Relaxed structures: Cmce LaOS(110) on P4/nmm LaOF(101)

2 cells of LaOS(110) on 3 of LaOF(101), with [1-10] along [10-1]; the film is strained by +2.8% and −2.1% in the plane and −0.1% along its normal. The learned potential PET-MAD placed the film on the substrate, for up to three pairs of terminations. DFT then relaxed up to 6 Å on each side of the interface, with the rest of the substrate held and the rest of the film rigid, and the same atoms of each slab alone.

The interface (36 F, 64 La, 64 O and 28 S atoms), relaxed in r2SCAN+rVV10:
192
Lattice="0 7.0767 0 -12.1761 0 0 0 0 51.2" pbc="T T F"
O -10.146 1.323 6.514
O -6.087 1.323 6.514
O -2.029 1.323 6.514
F -12.172 4.91 6.53
F -8.113 4.91 6.53
F -4.054 4.91 6.53
La -12.173 0.354 7.197
La -8.114 0.354 7.197
La -4.055 0.354 7.197
La -10.148 3.521 7.404
La -6.089 3.521 7.404
La -2.03 3.521 7.404
O -8.116 2.499 8.154
O -4.058 2.499 8.154
O 0.001 2.499 8.154
F -10.145 6.055 8.186
F -6.087 6.055 8.186
F -2.028 6.055 8.186
F -12.173 0.146 9.758
F -8.115 0.146 9.758
F -4.056 0.146 9.758
O -10.147 3.666 9.773
O -6.088 3.666 9.773
O -2.029 3.666 9.773
La -8.117 2.652 10.508
La -4.059 2.652 10.508
La 0 2.652 10.508
La -10.15 5.861 10.727
La -6.092 5.861 10.727
La -2.033 5.861 10.727
F -10.147 1.304 11.454
F -6.088 1.304 11.454
F -2.029 1.304 11.454
O -8.117 4.842 11.454
O -4.059 4.842 11.454
O 0 4.842 11.454
F -8.117 2.468 13.117
F -4.059 2.468 13.117
F 0 2.468 13.117
O -10.147 6.006 13.117
O -6.088 6.006 13.117
O -2.029 6.006 13.117
La -8.117 4.979 13.836
La -4.059 4.979 13.836
La 0 4.979 13.836
La -10.147 1.121 14.06
La -6.088 1.121 14.06
La -2.029 1.121 14.06
O -8.117 0.093 14.779
O -4.059 0.093 14.779
O 0 0.093 14.779
F -10.147 3.632 14.779
F -6.088 3.632 14.779
F -2.029 3.632 14.779
O -10.147 1.257 16.442
O -6.088 1.257 16.442
O -2.029 1.257 16.442
F -8.117 4.796 16.442
F -4.059 4.796 16.442
F 0 4.796 16.442
La -8.117 0.23 17.161
La -4.059 0.23 17.161
La 0 0.23 17.161
La -10.147 3.449 17.385
La -6.088 3.449 17.385
La -2.029 3.449 17.385
O -8.117 2.421 18.104
O -4.059 2.421 18.104
O 0 2.421 18.104
F -10.147 5.96 18.104
F -6.088 5.96 18.104
F -2.029 5.96 18.104
F -8.117 0.047 19.767
F -4.059 0.047 19.767
F 0 0.047 19.767
O -10.147 3.585 19.767
O -6.088 3.585 19.767
O -2.029 3.585 19.767
La -8.103 2.547 20.502
La -4.084 2.546 20.488
La -12.167 2.567 20.471
La -10.155 5.774 20.724
La -6.087 5.8 20.727
La -2.021 5.754 20.704
F -10.175 1.212 21.423
F -6.082 1.211 21.428
F -2.018 1.193 21.408
O -12.165 4.749 21.464
O -4.092 4.736 21.463
O -8.094 4.751 21.474
F -8.108 2.234 23.034
F -4.071 2.265 23.044
F -0.014 2.375 23.007
O -2.055 5.883 23.037
O -10.125 5.958 23.075
O -6.081 6.041 23.138
La -8.11 4.907 23.807
La -4.06 4.853 23.8
La -1.97 1.018 23.872
La -0.001 4.873 23.874
La -10.253 1.058 23.957
La -6.093 1.037 24.156
F -6.12 3.524 24.33
F -10.025 3.537 24.477
F -2.106 3.466 24.63
O -0.062 7.058 24.56
O -3.874 7.041 24.848
O -8.234 0.047 24.928
S -11.255 2.207 26.716
S -5.337 1.891 26.943
La -3.143 6.83 27.157
La -9.034 6.909 27.225
O -7.722 5.234 27.815
O -1.695 5.249 27.818
O -4.5 5.257 27.78
O -10.529 5.391 27.799
S -0.585 1.516 28.034
S -6.796 1.519 28.402
La -9.218 3.647 28.641
La -3.075 3.592 28.634
La -0.039 5.687 29.382
La -6.117 5.632 29.454
S -3.865 0.836 29.804
S -10.021 0.895 29.819
O -4.601 4.048 30.4
O -1.585 4.017 30.448
O -10.711 4.091 30.393
O -7.666 4.041 30.48
S -2.282 0.24 31.044
S -8.442 0.254 31.049
La -6.144 2.423 31.33
La -0.054 2.443 31.31
La -9.188 4.523 32.244
La -3.1 4.523 32.244
S -11.456 6.699 32.467
S -5.368 6.699 32.467
O -10.715 2.899 33.095
O -4.627 2.899 33.095
O -7.669 2.869 33.158
O -1.581 2.869 33.158
S -6.927 6.143 33.783
S -0.839 6.143 33.783
La -9.197 1.244 34.008
La -3.109 1.244 34.008
La -6.152 3.334 34.944
La -0.064 3.334 34.944
S -9.974 5.512 35.172
S -3.886 5.512 35.172
O -10.714 1.706 35.795
O -4.626 1.706 35.795
O -7.672 1.681 35.858
O -1.584 1.681 35.858
S -8.412 4.954 36.483
S -2.324 4.954 36.483
La -6.144 0.054 36.709
La -0.056 0.054 36.709
La -9.188 2.144 37.643
La -3.1 2.144 37.643
S -11.456 4.321 37.866
S -5.368 4.321 37.866
O -10.715 0.521 38.495
O -4.627 0.521 38.495
O -7.669 0.49 38.558
O -1.581 0.49 38.558
S -6.927 3.765 39.182
S -0.839 3.765 39.182
La -9.197 5.942 39.407
La -3.109 5.942 39.407
La -6.145 0.964 40.331
La -0.057 0.964 40.331
S -9.979 3.154 40.525
S -3.89 3.154 40.525
O -10.707 6.434 41.175
O -7.664 6.402 41.248
O -4.619 6.434 41.175
O -1.576 6.402 41.248
S -8.475 2.535 41.863
S -2.386 2.535 41.863
La -6.145 4.772 42.175
La -0.057 4.772 42.175
La -9.158 6.842 43
La -3.07 6.842 43
S -11.581 1.886 43.339
S -5.493 1.886 43.339
O -10.573 5.149 43.753
O -7.806 5.079 43.815
O -4.485 5.149 43.753
O -1.718 5.079 43.815
La -9.21 3.609 44.465
La -3.122 3.609 44.465
S -7.025 1.514 44.747
S -0.937 1.514 44.747

The strained slab of Cmce LaOS(110) alone (28 La, 28 O and 28 S atoms), relaxed in r2SCAN+rVV10:
84
Lattice="0 7.0767 0 -12.1761 0 0 0 0 32" pbc="T T F"
S -11.339 1.875 7.046
S -5.251 1.875 7.046
La -9.185 6.841 7.306
La -3.097 6.841 7.306
O -7.818 5.305 8.041
O -1.73 5.305 8.041
O -10.587 5.362 7.977
O -4.499 5.362 7.977
S -6.808 1.509 8.425
S -0.72 1.509 8.425
La -9.23 3.618 8.818
La -3.143 3.618 8.818
La -6.157 5.685 9.623
La -0.069 5.685 9.623
S -9.911 0.833 9.94
S -3.823 0.833 9.94
O -7.685 4.021 10.636
O -1.597 4.021 10.636
O -10.723 4.06 10.565
O -4.635 4.06 10.565
S -8.419 0.229 11.279
S -2.331 0.229 11.279
La -6.155 2.418 11.48
La -0.067 2.418 11.48
La -9.193 4.511 12.412
La -3.105 4.511 12.412
S -11.46 6.688 12.636
S -5.372 6.688 12.636
O -10.719 2.888 13.264
O -7.674 2.857 13.327
O -4.631 2.888 13.264
O -1.586 2.857 13.327
S -6.932 6.132 13.951
S -0.844 6.132 13.951
La -9.201 1.232 14.176
La -3.113 1.232 14.176
La -6.157 3.322 15.112
La -0.069 3.322 15.112
S -9.979 5.501 15.34
S -3.891 5.501 15.34
O -10.719 1.695 15.963
O -7.677 1.67 16.026
O -4.631 1.695 15.963
O -1.589 1.67 16.026
S -8.416 4.943 16.651
S -2.328 4.943 16.651
La -6.149 0.043 16.877
La -0.061 0.043 16.877
La -9.193 2.133 17.811
La -3.105 2.133 17.811
S -11.46 4.31 18.035
S -5.372 4.31 18.035
O -10.719 0.51 18.663
O -7.674 0.479 18.726
O -4.631 0.51 18.663
O -1.586 0.479 18.726
S -6.932 3.753 19.351
S -0.844 3.753 19.351
La -9.201 5.931 19.575
La -3.113 5.931 19.575
La -6.149 0.953 20.5
La -0.061 0.953 20.5
S -9.983 3.143 20.694
S -3.895 3.143 20.694
O -10.712 6.423 21.344
O -4.624 6.423 21.344
O -7.669 6.391 21.416
O -1.581 6.391 21.416
S -8.479 2.524 22.031
S -2.391 2.524 22.031
La -6.15 4.761 22.343
La -0.062 4.761 22.343
La -9.163 6.83 23.168
La -3.075 6.83 23.168
S -11.585 1.874 23.507
S -5.497 1.874 23.507
O -10.577 5.137 23.921
O -4.489 5.137 23.921
O -7.81 5.067 23.983
O -1.722 5.067 23.983
La -9.215 3.597 24.633
La -3.127 3.597 24.633
S -7.029 1.502 24.916
S -0.941 1.502 24.916
